Relaxed point defects in ZnBeSiO4 (R-3)

Each is one defect in a periodic cell, named by the atoms that it adds and removes. Nearby atoms may have rearranged, and its site needn't be the most stable one. Unless it was free, the lattice is the bulk crystal's, which may come from another functional.

O in place of one Be atom (Be11O49Si12Zn12, charge +2), loosely relaxed in r2SCAN:
84
Lattice="6.5467 3.7797 -5.8929 -6.5467 3.7797 -5.8929 0 7.5595 5.8929" pbc="T T T"
O -0.029 9.559 -9.61
O -1.891 6.356 -9.321
O 2.013 6.56 -9.314
Be -1.543 5.434 -8.072
Be 2.634 7.294 -8.06
O -1.003 10.399 -7.911
Be 1.076 5.155 -6.669
O -2.064 6.159 -6.655
Be -2.68 7.761 -6.652
Be 1.706 9.74 -6.675
O 2.241 6.484 -6.645
O -0.126 10.333 -6.504
O -1.984 8.57 -5.458
O 0.133 5.344 -5.415
O 1.853 8.815 -5.415
O -1.922 3.773 -5.305
Si -1.489 5.353 -5.334
Si 2.614 7.373 -5.306
Si -1.247 9.988 -5.256
O -2.341 11.173 -5.301
O 4.219 7.748 -5.223
Zn -3.787 3.385 -5.089
Zn 5.425 6.276 -5.13
Zn -1.627 12.965 -5.061
O 4.22 4.733 -4.893
O -4.511 5.222 -4.935
O 0.308 12.763 -4.895
O -1.923 6.071 -3.94
O 2.188 6.66 -3.914
O -0.351 9.96 -3.92
Zn 1.034 5.057 -3.752
Zn -2.641 7.883 -3.75
O -0.211 2.441 -3.715
O 2.211 3.528 -3.689
Zn 1.595 9.73 -3.716
O 4.533 9.949 -3.692
O -4.308 10.253 -3.705
Si -4.964 5.958 -3.554
O 2.268 11.542 -3.575
Si 3.788 3.937 -3.545
O -4.568 7.533 -3.54
Si 1.148 12.743 -3.512
Si -1.176 2.377 -2.383
Si -3.899 11.151 -2.375
O -2.316 11.557 -2.365
O -2.284 3.575 -2.318
Si 5.175 9.356 -2.332
O 3.901 4.77 -2.166
O -4.474 5.191 -2.18
Zn -1.613 5.38 -2.158
O 4.657 7.634 -2.154
O 0.174 12.654 -2.182
Zn 2.619 7.135 -2.121
Zn -1.086 10.103 -2.115
O -2.159 8.465 -1.976
O 1.988 8.99 -1.961
O 0.325 5.121 -1.95
O -0.332 2.358 -0.987
O -4.297 10.429 -0.982
O 4.693 9.959 -0.94
Zn 1.598 2.119 -0.806
Zn 3.796 11.725 -0.792
Zn -5.414 8.85 -0.73
O -4.168 7.378 -0.625
Si -2.576 7.75 -0.586
Si 1.499 9.729 -0.591
O 1.934 11.309 -0.633
O 2.233 3.922 -0.514
Si 1.128 5.135 -0.539
O -1.819 6.312 -0.475
O -0.121 9.752 -0.5
O 1.964 6.523 -0.446
O 0.173 5.051 0.807
Be -1.499 5.403 0.781
Be 2.576 7.316 0.783
O -2.219 8.635 0.763
O 2.02 8.924 0.756
Be -1.078 9.936 0.76
Be 1.452 9.647 2.149
Be 1.142 5.155 2.193
Be -2.661 7.844 2.162
O -2.029 8.555 3.429
O 1.827 8.774 3.417
O 0.198 5.339 3.466

O in place of one Be atom (Be11O49Si12Zn12, charge -2), loosely relaxed in r2SCAN:
84
Lattice="6.5467 3.7797 -5.8929 -6.5467 3.7797 -5.8929 0 7.5595 5.8929" pbc="T T T"
O 0.007 9.44 -9.418
O -1.956 6.324 -9.328
O 2.041 6.562 -9.307
Be -1.574 5.44 -8.072
Be 2.692 7.305 -8.071
Be 1.092 5.146 -6.685
O -2.047 6.2 -6.659
O 2.271 6.478 -6.658
Be -2.723 7.834 -6.687
O -0.507 10.829 -6.704
Be 1.785 9.641 -6.642
O 0.171 9.492 -6.48
O -2.088 8.661 -5.468
O 0.139 5.338 -5.444
O 4.341 7.711 -5.392
Si -1.183 10.03 -5.375
O -1.94 3.834 -5.251
Si -1.486 5.405 -5.327
Si 2.753 7.325 -5.305
O 2.11 8.805 -5.346
Zn -3.839 3.413 -5.118
O -2.372 11.189 -5.142
Zn -1.652 12.977 -5.131
O 4.201 4.691 -4.905
O -4.345 5.293 -4.911
Zn 5.46 6.248 -4.876
O 0.297 12.892 -4.904
O 2.258 6.595 -3.956
O -0.344 9.999 -3.96
O -1.812 6.189 -3.944
Zn 1.038 5.097 -3.75
Zn -2.759 7.926 -3.807
O -0.238 2.399 -3.704
O 2.169 3.525 -3.672
Zn 1.601 9.66 -3.705
O -4.328 10.254 -3.697
O 2.214 11.539 -3.61
Si 3.753 3.941 -3.535
Si -4.988 5.919 -3.532
O -4.646 7.541 -3.516
Si 1.139 12.77 -3.535
O 4.499 7.791 -2.71
Si 5.017 9.253 -2.473
Si -3.935 11.135 -2.354
Si -1.178 2.34 -2.344
O -2.239 3.575 -2.347
O -2.348 11.546 -2.273
O 3.931 4.81 -2.194
O -4.276 5.19 -2.196
Zn -1.662 5.404 -2.178
Zn -1.08 10.087 -2.186
O 0.164 12.684 -2.2
Zn 3.026 6.877 -2.119
O 0.299 5.144 -1.954
O -2.241 8.506 -2.007
O 1.845 8.925 -1.959
O 4.605 9.898 -1.027
O -4.354 10.375 -0.984
O -0.378 2.258 -0.944
Zn -5.597 8.744 -0.829
Zn 3.807 11.67 -0.797
Zn 1.548 2.112 -0.744
O 1.909 11.283 -0.674
Si 1.133 5.161 -0.562
O -4.221 7.376 -0.626
Si -2.646 7.791 -0.612
Si 1.438 9.703 -0.618
O 2.192 3.923 -0.519
O -1.841 6.378 -0.521
O 2.026 6.517 -0.494
O -0.189 9.801 -0.495
Be -1.53 5.441 0.74
O -2.292 8.703 0.722
O 1.942 8.911 0.748
O 0.168 5.143 0.771
Be 2.583 7.313 0.776
Be -1.123 9.987 0.77
O -2.022 6.33 2.079
Be -2.692 7.849 2.126
Be 1.055 5.178 2.192
Be 1.444 9.657 2.153
O 0.106 5.499 3.399
O -2.108 8.577 3.412
O 1.819 8.773 3.438

O in place of one Be atom (Be11O49Si12Zn12, charge -4), loosely relaxed in r2SCAN:
84
Lattice="6.5467 3.7797 -5.8929 -6.5467 3.7797 -5.8929 0 7.5595 5.8929" pbc="T T T"
O -0.001 9.592 -9.506
O -1.971 6.287 -9.404
O 2.054 6.393 -9.27
Be -1.534 5.439 -8.109
Be 2.601 7.248 -8.101
O 0.156 5.313 -8.039
Be -2.748 7.838 -6.779
Be 1.052 5.213 -6.712
O -2.086 6.167 -6.689
O 2.235 6.498 -6.641
Be 1.533 9.753 -6.631
O 0.023 10.233 -6.413
O -2.16 8.716 -5.672
Si -1.552 5.34 -5.364
O 0.086 5.307 -5.443
O 4.264 7.779 -5.369
O 1.934 8.822 -5.401
O -2.013 3.777 -5.295
Si 2.669 7.396 -5.323
O -2.269 11.146 -5.288
Si -1.061 9.95 -5.246
Zn -1.458 12.888 -5.156
Zn -3.997 3.298 -5.094
O 0.466 13.286 -5.063
O 4.209 4.673 -4.987
Zn 5.398 6.278 -4.953
O -4.386 5.229 -4.944
O -1.888 6.095 -3.968
O 2.25 6.629 -3.962
O -0.561 8.957 -3.968
Zn -2.502 7.965 -3.872
O -0.116 11.245 -3.899
O 2.152 3.518 -3.761
Zn 1.032 5.114 -3.778
O -4.281 10.27 -3.768
O -0.251 2.418 -3.745
Zn 1.386 9.677 -3.722
Si 3.746 3.898 -3.639
Si -4.977 5.95 -3.584
O -4.508 7.541 -3.608
O 2.29 11.485 -3.648
Si 0.995 12.572 -3.622
O 4.626 7.711 -2.597
Si 5.092 9.202 -2.469
Si -1.193 2.354 -2.384
Zn -0.989 10.115 -2.358
Si -3.9 11.135 -2.405
O -2.285 3.562 -2.348
O 3.921 4.776 -2.311
O -2.332 11.553 -2.317
O -4.42 5.178 -2.207
Zn -1.703 5.386 -2.185
Zn 3.101 6.814 -2.147
O 0.272 5.158 -1.997
O -2.255 8.557 -1.988
O 1.895 8.948 -1.994
O -4.335 10.385 -1.055
O -0.38 2.313 -0.985
O 4.685 9.895 -1.049
Zn 3.785 11.615 -0.866
Zn 1.548 2.06 -0.777
Zn -5.559 8.699 -0.843
O -4.175 7.375 -0.652
Si 1.441 9.712 -0.665
O 1.887 11.305 -0.711
O 2.161 3.891 -0.645
Si 1.133 5.146 -0.62
O 2.027 6.502 -0.551
Si -2.618 7.797 -0.633
O -0.185 9.809 -0.556
O -1.796 6.384 -0.541
O 0.194 5.113 0.732
Be -1.505 5.457 0.73
Be 2.671 7.285 0.698
O -2.236 8.66 0.722
O 1.956 8.899 0.693
Be -1.148 9.973 0.702
Be 1.157 5.135 2.148
O -1.949 6.277 2.087
Be -2.68 7.817 2.117
Be 1.437 9.644 2.094
O 0.185 5.406 3.361
O -2.052 8.549 3.392
O 1.815 8.765 3.378

O in place of one Be atom (Be11O49Si12Zn12, charge +1, atomic moments summing to 0.9 μB), loosely relaxed in r2SCAN:
84
Lattice="6.5467 3.7797 -5.8929 -6.5467 3.7797 -5.8929 0 7.5595 5.8929" pbc="T T T"
O -0.044 9.535 -9.606
O -1.904 6.351 -9.32
O 2.017 6.56 -9.309
Be -1.547 5.44 -8.068
Be 2.636 7.302 -8.057
O -0.942 10.455 -7.954
Be 1.076 5.143 -6.669
O -2.059 6.165 -6.654
Be -2.691 7.781 -6.663
Be 1.668 9.743 -6.661
O 2.243 6.484 -6.642
O -0.076 10.307 -6.453
O -1.988 8.576 -5.456
O 0.136 5.341 -5.422
O 1.859 8.814 -5.408
O -1.914 3.781 -5.303
Si -1.486 5.362 -5.33
Si 2.621 7.375 -5.302
Si -1.22 9.981 -5.259
O -2.318 11.172 -5.3
O 4.219 7.756 -5.215
Zn -3.788 3.394 -5.087
Zn 5.396 6.244 -5.142
Zn -1.628 12.972 -5.064
O 4.203 4.711 -4.9
O -4.496 5.227 -4.922
O 0.31 12.78 -4.899
O -1.899 6.091 -3.937
O 2.186 6.656 -3.919
O -0.35 9.944 -3.901
Zn -2.679 7.886 -3.76
O -0.219 2.43 -3.717
O 2.196 3.522 -3.667
Zn 1.03 5.055 -3.746
Zn 1.598 9.719 -3.705
O 4.523 9.969 -3.697
O -4.289 10.247 -3.705
Si -4.976 5.95 -3.552
O 2.257 11.539 -3.581
Si 3.769 3.937 -3.542
O -4.596 7.533 -3.518
Si 1.148 12.747 -3.516
Si -1.182 2.375 -2.381
Si -3.894 11.149 -2.372
O -2.311 11.555 -2.354
O -2.283 3.582 -2.322
Si 5.166 9.366 -2.34
O 3.929 4.788 -2.177
O -4.484 5.189 -2.172
Zn -1.601 5.387 -2.157
O 4.661 7.673 -2.205
O 0.173 12.661 -2.186
Zn 2.688 7.08 -2.13
Zn -1.086 10.094 -2.113
O -2.176 8.463 -1.98
O 1.99 8.958 -1.961
O 0.33 5.135 -1.939
O -0.342 2.345 -0.993
O -4.288 10.42 -0.98
O 4.681 9.961 -0.946
Zn 1.595 2.125 -0.801
Zn 3.778 11.724 -0.796
Zn -5.418 8.843 -0.743
O 1.917 11.29 -0.657
O -4.172 7.379 -0.621
Si -2.583 7.749 -0.587
Si 1.499 9.707 -0.598
O 2.232 3.921 -0.495
Si 1.14 5.132 -0.536
O -1.826 6.316 -0.472
O -0.124 9.725 -0.501
O 1.985 6.52 -0.449
O 0.173 5.072 0.808
Be -1.507 5.403 0.781
Be 2.596 7.31 0.778
O -2.228 8.64 0.758
O 2.022 8.914 0.755
Be -1.078 9.941 0.759
Be 1.133 5.161 2.193
Be -2.673 7.847 2.158
Be 1.456 9.65 2.152
O -2.046 8.559 3.424
O 1.827 8.765 3.418
O 0.198 5.4 3.463

O in place of one Be atom (Be11O49Si12Zn12, charge -1, atomic moments summing to 0.9 μB), loosely relaxed in r2SCAN:
84
Lattice="6.5467 3.7797 -5.8929 -6.5467 3.7797 -5.8929 0 7.5595 5.8929" pbc="T T T"
O 0.039 9.435 -9.42
O -1.954 6.351 -9.318
O 2.031 6.549 -9.336
Be -1.583 5.459 -8.071
Be 2.714 7.282 -8.102
O 0.247 9.385 -6.971
Be 1.899 9.663 -6.787
Be 1.085 5.142 -6.699
O -2.047 6.19 -6.658
O 2.263 6.499 -6.676
Be -2.763 7.848 -6.695
O -0.426 10.504 -6.519
O 0.146 5.33 -5.457
O -2.127 8.645 -5.432
O 2.032 8.847 -5.431
O -1.925 3.816 -5.254
Si -1.477 5.39 -5.335
Si 2.698 7.358 -5.325
O 4.293 7.722 -5.303
Si -1.401 10.055 -5.202
O -2.426 11.28 -5.166
Zn -3.813 3.417 -5.119
Zn -1.632 13.066 -5.113
O -4.35 5.286 -4.961
O 4.19 4.727 -4.879
Zn 5.451 6.25 -4.87
O 0.297 12.797 -4.923
O 2.178 6.686 -3.954
O -1.787 6.166 -3.943
O -0.4 9.949 -3.937
O 4.511 10.033 -3.757
O -0.229 2.394 -3.691
O 2.167 3.551 -3.671
Zn 1.033 5.117 -3.748
Zn -2.728 7.862 -3.749
Zn 1.582 9.682 -3.746
O -4.343 10.276 -3.703
Si -4.946 5.919 -3.583
O 2.227 11.522 -3.619
Si 3.748 3.969 -3.509
O -4.626 7.538 -3.541
Si 1.144 12.746 -3.544
O 4.569 7.714 -2.463
Si 5.041 9.22 -2.405
Si -3.931 11.162 -2.371
Si -1.166 2.32 -2.333
O -2.231 3.545 -2.341
O -4.168 5.189 -2.282
O -2.341 11.557 -2.309
O 3.939 4.816 -2.168
Zn -1.659 5.372 -2.173
O 0.169 12.673 -2.215
Zn 2.868 7.068 -2.138
Zn -1.098 10.101 -2.126
O 0.29 5.157 -1.955
O -2.196 8.485 -1.988
O 1.832 8.954 -1.981
O 4.65 9.952 -0.998
O -4.331 10.407 -0.993
O -0.385 2.256 -0.918
Zn 1.548 2.129 -0.774
Zn -5.515 8.825 -0.824
Zn 3.81 11.709 -0.774
O -4.21 7.394 -0.673
O 1.919 11.302 -0.693
Si 1.119 5.17 -0.563
Si -2.618 7.774 -0.598
Si 1.442 9.733 -0.623
O 2.177 3.936 -0.522
O -1.869 6.335 -0.498
O 1.986 6.543 -0.484
O -0.178 9.814 -0.481
O -2.264 8.666 0.741
O 1.935 8.94 0.738
O 0.155 5.13 0.779
Be -1.523 5.419 0.767
Be 2.503 7.368 0.772
Be -1.109 9.976 0.789
Be 1.065 5.162 2.188
Be -2.67 7.803 2.153
Be 1.439 9.693 2.153
O 0.129 5.432 3.423
O -2.089 8.555 3.416
O 1.829 8.797 3.422

O in place of one Be atom (Be11O49Si12Zn12, charge -3, atomic moments summing to 0.9 μB), loosely relaxed in r2SCAN:
84
Lattice="6.5467 3.7797 -5.8929 -6.5467 3.7797 -5.8929 0 7.5595 5.8929" pbc="T T T"
O -0.014 9.581 -9.505
O -1.965 6.289 -9.393
O 2.039 6.416 -9.3
O 0.155 5.241 -8.062
Be -1.549 5.436 -8.105
Be 2.607 7.263 -8.108
Be -2.734 7.821 -6.76
Be 1.066 5.192 -6.712
O -2.073 6.174 -6.691
O 2.239 6.486 -6.663
Be 1.538 9.741 -6.653
O 0.025 10.227 -6.452
O -2.108 8.688 -5.615
O 0.105 5.32 -5.452
Si -1.527 5.365 -5.359
O 4.259 7.779 -5.382
O 1.918 8.806 -5.415
O -1.988 3.798 -5.293
Si 2.669 7.38 -5.337
Si -1.068 9.998 -5.297
O -2.285 11.158 -5.304
Zn -1.556 12.941 -5.184
Zn -3.922 3.319 -5.1
O 4.212 4.679 -4.969
Zn 5.405 6.286 -4.961
O 0.397 13.132 -5.039
O -4.385 5.231 -4.938
O -1.862 6.135 -3.969
O 2.248 6.623 -3.972
O -0.514 9.063 -3.961
O -0.139 11.139 -3.974
Zn -2.601 7.964 -3.86
Zn 1.04 5.102 -3.781
O -4.283 10.263 -3.76
O -0.243 2.424 -3.744
O 2.165 3.519 -3.744
Zn 1.522 9.664 -3.729
Si 3.755 3.909 -3.616
Si -4.995 5.937 -3.578
O -4.54 7.537 -3.594
O 2.285 11.484 -3.64
Si 1.042 12.595 -3.597
O 4.61 7.722 -2.592
Si 5.076 9.213 -2.474
Si -1.192 2.363 -2.388
O -2.286 3.573 -2.372
Si -3.919 11.129 -2.393
O 3.929 4.779 -2.28
Zn -1.033 10.101 -2.292
O -2.339 11.54 -2.32
O -4.422 5.173 -2.205
Zn -1.682 5.389 -2.193
Zn 3.087 6.814 -2.154
O 0.287 5.14 -1.995
O -2.256 8.548 -2.006
O 1.887 8.941 -1.99
O 4.66 9.918 -1.061
O -0.384 2.329 -0.987
O -4.345 10.376 -1.034
Zn -5.555 8.683 -0.875
Zn 3.788 11.655 -0.856
Zn 1.54 2.072 -0.767
Si 1.449 9.709 -0.655
O 1.896 11.298 -0.71
O 2.18 3.895 -0.608
Si 1.136 5.141 -0.612
O -4.17 7.371 -0.645
Si -2.614 7.794 -0.633
O -1.787 6.388 -0.549
O 2.027 6.499 -0.549
O -0.179 9.805 -0.548
O 0.187 5.113 0.735
Be -1.509 5.454 0.72
Be 2.644 7.286 0.7
O -2.239 8.67 0.715
O 1.965 8.9 0.701
Be -1.132 9.98 0.717
Be 1.127 5.139 2.145
O -1.969 6.281 2.077
Be -2.663 7.823 2.114
Be 1.444 9.649 2.109
O 0.168 5.427 3.362
O -2.058 8.561 3.387
O 1.816 8.765 3.394

O in place of one Si atom (Be12O49Si11Zn12, charge -2), loosely relaxed in r2SCAN:
84
Lattice="6.5467 3.7797 -5.8929 -6.5467 3.7797 -5.8929 0 7.5595 5.8929" pbc="T T T"
O -1.896 6.361 -9.37
O -0.157 10.143 -9.362
O 1.985 6.607 -9.311
Be -1.505 5.474 -8.092
Be 2.728 7.238 -7.999
Be -1.11 10.048 -8.026
O -1.92 6.289 -6.77
Be -2.6 7.825 -6.691
Be 1.777 9.581 -6.71
O -0.255 10.029 -6.652
Be 0.98 5.123 -6.643
Zn -4.73 5.955 -6.615
O 2.239 6.349 -6.609
O -0.036 5.247 -5.486
O -2.065 8.545 -5.37
O -1.897 3.654 -5.278
Si -1.794 5.333 -5.343
Si 2.604 7.321 -5.32
O 4.205 7.724 -5.284
O 1.773 8.722 -5.325
Si -1.203 9.919 -5.308
O -2.325 11.123 -5.268
O -3.601 5.38 -5.23
Zn 5.539 6.315 -5.196
Zn -3.833 3.479 -5.066
Zn -1.632 12.924 -5.1
O 4.38 4.739 -4.929
O 0.332 12.759 -4.938
O -1.648 6.102 -3.863
O 2.197 6.56 -3.938
O -0.358 9.969 -3.924
Zn 0.821 5.105 -3.785
Zn -2.781 7.634 -3.759
Zn 1.586 9.781 -3.759
O 4.419 9.902 -3.713
O 2.284 3.672 -3.624
Si 3.878 4.022 -3.556
O -4.693 7.766 -3.53
O 2.294 11.581 -3.542
Si 1.164 12.771 -3.541
O -5.295 6.441 -3.192
Si -1.017 2.224 -2.371
Si -3.909 11.19 -2.362
O -2.171 3.332 -2.317
O 4.517 7.602 -2.284
Si 4.967 9.17 -2.336
O -2.309 11.543 -2.325
O 4.338 4.905 -2.231
Zn 2.624 7.196 -2.186
O 0.173 12.653 -2.236
Zn -1.95 5.27 -2.128
Zn -1.135 10.018 -2.141
O -2.295 8.449 -1.979
O 1.908 9.019 -2.001
O 0.209 5.13 -1.944
O -3.965 4.965 -1.812
O -0.153 2.224 -0.985
O 4.53 9.884 -0.953
O -4.371 10.437 -0.999
Zn -5.454 8.784 -0.846
Zn 3.766 11.721 -0.792
O 2.28 4.063 -0.66
Si 1.097 5.19 -0.605
O -4.22 7.329 -0.56
Si -2.627 7.724 -0.569
Si 1.477 9.724 -0.608
O 1.89 11.299 -0.644
O -1.817 6.336 -0.458
O 1.909 6.606 -0.492
O -0.14 9.665 -0.518
O 2.076 8.975 0.736
O 0.139 5.121 0.76
Be -1.569 5.392 0.763
Be 2.59 7.332 0.757
O -2.22 8.588 0.782
Be -1.062 9.906 0.767
Be 0.972 5.32 2.178
O 2.156 6.561 2.182
Be -2.614 7.777 2.174
Be 1.583 9.754 2.155
O -0.106 9.915 2.158
O -1.868 8.392 3.439
O 1.935 8.861 3.408
O 0.042 5.422 3.462

O in place of one Si atom (Be12O49Si11Zn12, charge -4), loosely relaxed in r2SCAN:
84
Lattice="6.5467 3.7797 -5.8929 -6.5467 3.7797 -5.8929 0 7.5595 5.8929" pbc="T T T"
O -1.946 6.32 -9.393
O 2.031 6.568 -9.329
O -0.177 9.473 -9.187
Be -1.509 5.467 -8.11
Be 2.77 7.237 -8.016
Be -1.172 9.894 -8.006
O -1.927 6.253 -6.767
Be 0.996 5.157 -6.693
Be -2.626 7.797 -6.665
O 2.246 6.364 -6.626
O -0.455 10.041 -6.627
Zn -4.786 5.982 -6.501
O -0.027 5.206 -5.523
Si -1.773 5.326 -5.33
Si 2.63 7.29 -5.297
O 4.261 7.616 -5.256
O -2.103 8.499 -5.347
O 1.796 8.629 -5.279
Si -1.312 9.909 -5.286
O -1.942 3.654 -5.219
O -2.425 11.131 -5.202
Zn -3.893 3.545 -5.063
O -3.59 5.452 -5.145
Zn -1.537 12.868 -5.126
Zn 5.595 6.217 -4.981
O 0.408 12.783 -5.03
O 4.349 4.674 -4.934
O -1.572 6.099 -3.86
O 2.264 6.462 -3.921
Zn 1.531 9.772 -3.866
O -0.421 10.02 -3.928
Zn 0.802 5.149 -3.787
O 2.217 3.695 -3.692
Zn -2.84 7.548 -3.712
O 4.378 9.847 -3.709
Si 3.814 3.978 -3.568
O 2.285 11.546 -3.576
Si 1.179 12.757 -3.603
O -4.256 8.494 -3.073
O -5.637 6.702 -2.976
O 4.547 7.55 -2.384
Si -3.964 11.341 -2.386
Si -1.009 2.146 -2.307
O -2.132 3.275 -2.269
Si 4.971 9.126 -2.342
O -2.334 11.537 -2.33
O 0.167 12.684 -2.297
O 4.203 4.83 -2.211
Zn 2.624 7.237 -2.195
Zn -1.208 9.984 -2.153
Zn -1.846 5.221 -2.114
O -3.865 4.974 -2.007
O 1.808 9.021 -2.034
O 0.23 5.083 -1.914
O -1.906 8.239 -1.893
Be -4.723 6.169 -1.773
Zn -5.2 8.78 -1.134
O 4.438 9.782 -0.957
O -4.432 10.612 -1.006
O -0.185 2.117 -0.892
Zn 3.786 11.647 -0.779
O -4.105 7.272 -0.68
Si 1.436 9.785 -0.657
O 1.895 11.34 -0.743
O 2.266 4.06 -0.609
Si 1.102 5.191 -0.555
Si -2.504 7.612 -0.55
O 1.873 6.634 -0.501
O -0.168 9.797 -0.491
O -1.765 6.197 -0.379
Be 2.492 7.465 0.75
O 2.049 9.077 0.686
O 0.209 5.044 0.83
Be -1.562 5.278 0.829
O -2.182 8.518 0.799
Be -1.086 9.909 0.794
O 1.89 6.974 2.141
Be 1.099 5.439 2.246
Be -2.62 7.705 2.179
Be 1.548 9.803 2.154
O -0.119 9.862 2.207
O 0.005 5.557 3.464
O -1.871 8.325 3.453
O 2.031 9.08 3.478

O in place of one Si atom (Be12O49Si11Zn12, charge -6), loosely relaxed in r2SCAN:
84
Lattice="6.5467 3.7797 -5.8929 -6.5467 3.7797 -5.8929 0 7.5595 5.8929" pbc="T T T"
Zn -0.031 8.733 -10.719
O -1.942 6.344 -9.4
O 2.08 6.529 -9.367
O -0.119 9.537 -8.892
Be -1.509 5.461 -8.132
Be 2.844 7.187 -8.103
Be -1.25 9.962 -7.915
Be 1.859 9.635 -7.104
O -1.881 6.255 -6.791
Be 1.022 5.148 -6.746
O 2.247 6.358 -6.684
Be -2.656 7.758 -6.64
O -0.624 10.134 -6.506
Zn -4.889 5.944 -6.402
O -0.01 5.138 -5.594
O 1.653 8.731 -5.567
Si 2.597 7.394 -5.426
O -2.07 3.699 -5.302
Si -1.738 5.335 -5.322
O 4.152 7.718 -5.289
O -2.172 8.461 -5.304
Si -1.45 9.893 -5.185
Zn -4.354 3.877 -5.105
O -2.517 11.15 -5.083
Zn -1.531 12.851 -5.137
O -3.42 5.725 -5.001
O 0.391 12.709 -5.038
O 4.469 4.72 -4.872
O 2.076 6.686 -4.019
Zn 1.464 9.76 -3.97
O -0.48 9.966 -3.88
Zn 0.73 5.257 -3.81
O -1.354 6.059 -3.837
Zn -3.049 7.287 -3.769
O 2.233 3.767 -3.749
O 4.366 9.858 -3.705
Si 3.828 4.009 -3.557
O 2.285 11.511 -3.61
Si 1.199 12.743 -3.646
O -4.21 8.588 -3.195
O -2.134 3.281 -2.479
O -5.525 6.544 -2.477
O 2.036 1.573 -2.4
Si -1.001 2.178 -2.385
Si -3.995 11.369 -2.405
O -2.355 11.576 -2.386
O 4.467 7.584 -2.34
Si 4.947 9.143 -2.339
O 0.189 12.677 -2.332
O 4.165 4.851 -2.186
Zn 2.556 7.255 -2.248
Zn -1.787 5.203 -2.097
O 1.762 9.054 -2.092
Zn -1.314 9.983 -2.131
O -3.728 4.908 -1.906
O 0.275 5.103 -1.914
O -1.936 8.223 -1.897
Zn -5.102 8.632 -1.344
O -4.373 10.523 -1.089
O -0.245 2.273 -0.999
O 4.451 9.824 -0.946
O 1.96 11.364 -0.794
Si 1.426 9.835 -0.708
Zn 3.861 11.755 -0.73
O 2.252 4.02 -0.627
Si 1.12 5.175 -0.55
O 1.89 6.633 -0.516
O -4.021 7.256 -0.544
Si -2.429 7.614 -0.516
O -0.179 9.879 -0.533
O -1.651 6.223 -0.365
O 2.027 9.12 0.64
Be 2.427 7.504 0.747
O 0.237 5.067 0.835
Be -1.536 5.217 0.809
O -2.11 8.531 0.818
Be -1.148 9.987 0.756
O 1.773 7.067 2.127
O -0.112 9.902 2.122
Be 1.543 9.856 2.142
Be 1.08 5.504 2.198
Be -2.611 7.713 2.172
O -0.015 5.506 3.426
O -1.862 8.338 3.437

O in place of one Si atom (Be12O49Si11Zn12, charge -1, atomic moments summing to 0.9 μB), loosely relaxed in r2SCAN:
84
Lattice="6.5467 3.7797 -5.8929 -6.5467 3.7797 -5.8929 0 7.5595 5.8929" pbc="T T T"
O -1.888 6.348 -9.357
O -0.101 10.167 -9.391
O 1.956 6.615 -9.321
Be -1.515 5.456 -8.082
Be 2.67 7.247 -8.017
Be -1.082 10.021 -8.013
O -1.949 6.261 -6.747
Be -2.594 7.819 -6.685
Be 1.653 9.629 -6.661
O -0.197 10.011 -6.651
Be 0.984 5.129 -6.632
O 2.214 6.396 -6.612
O -0.024 5.264 -5.457
O -2.031 8.545 -5.381
O -1.911 3.664 -5.284
O -3.647 5.341 -5.27
Si -1.763 5.33 -5.322
Si 2.591 7.32 -5.294
O 4.187 7.737 -5.292
O 1.793 8.74 -5.321
Si -1.17 9.919 -5.303
O -2.296 11.116 -5.29
Zn 5.481 6.312 -5.199
Zn -3.84 3.443 -5.082
Zn -1.635 12.928 -5.095
O 4.376 4.727 -4.925
O 0.325 12.741 -4.923
O 2.198 6.558 -3.918
O -0.338 9.954 -3.913
Zn 0.855 5.071 -3.772
O -1.724 6.102 -3.849
O -0.128 2.392 -3.726
Zn -2.712 7.724 -3.738
Zn 1.612 9.775 -3.724
O 4.435 9.906 -3.711
O -4.359 10.296 -3.716
O 2.299 3.658 -3.593
Si 3.894 4.009 -3.546
O -5.227 6.356 -3.534
O -4.674 7.696 -3.502
O 2.294 11.584 -3.533
Si 1.153 12.762 -3.525
Si -1.054 2.269 -2.37
Si -3.911 11.175 -2.371
O -2.224 3.382 -2.307
O 4.562 7.578 -2.306
Si 4.992 9.159 -2.346
O -2.315 11.54 -2.331
O 4.371 4.896 -2.223
Zn 2.655 7.201 -2.174
O 0.168 12.639 -2.216
Zn -1.913 5.282 -2.118
Zn -1.115 10.043 -2.125
O -2.298 8.472 -1.965
O 1.939 9.021 -1.977
O -4.108 5.028 -1.857
O 0.215 5.128 -1.94
O -0.189 2.276 -0.984
O 4.56 9.872 -0.962
O -4.359 10.427 -1.003
Zn 1.781 2.183 -0.763
Zn -5.468 8.82 -0.824
Zn 3.777 11.696 -0.795
O 2.289 4.056 -0.646
Si 1.109 5.189 -0.604
O -4.245 7.348 -0.567
Si -2.65 7.733 -0.563
Si 1.487 9.724 -0.589
O 1.899 11.303 -0.615
O -1.855 6.328 -0.467
O 1.928 6.599 -0.493
O -0.132 9.666 -0.508
O 0.149 5.113 0.762
Be -1.574 5.399 0.766
Be 2.613 7.319 0.752
O -2.227 8.594 0.782
O 2.085 8.967 0.753
Be -1.064 9.908 0.769
Be 0.979 5.316 2.162
Be -2.616 7.786 2.182
Be 1.574 9.744 2.161
O -1.891 8.43 3.444
O 1.904 8.832 3.402
O 0.068 5.409 3.45
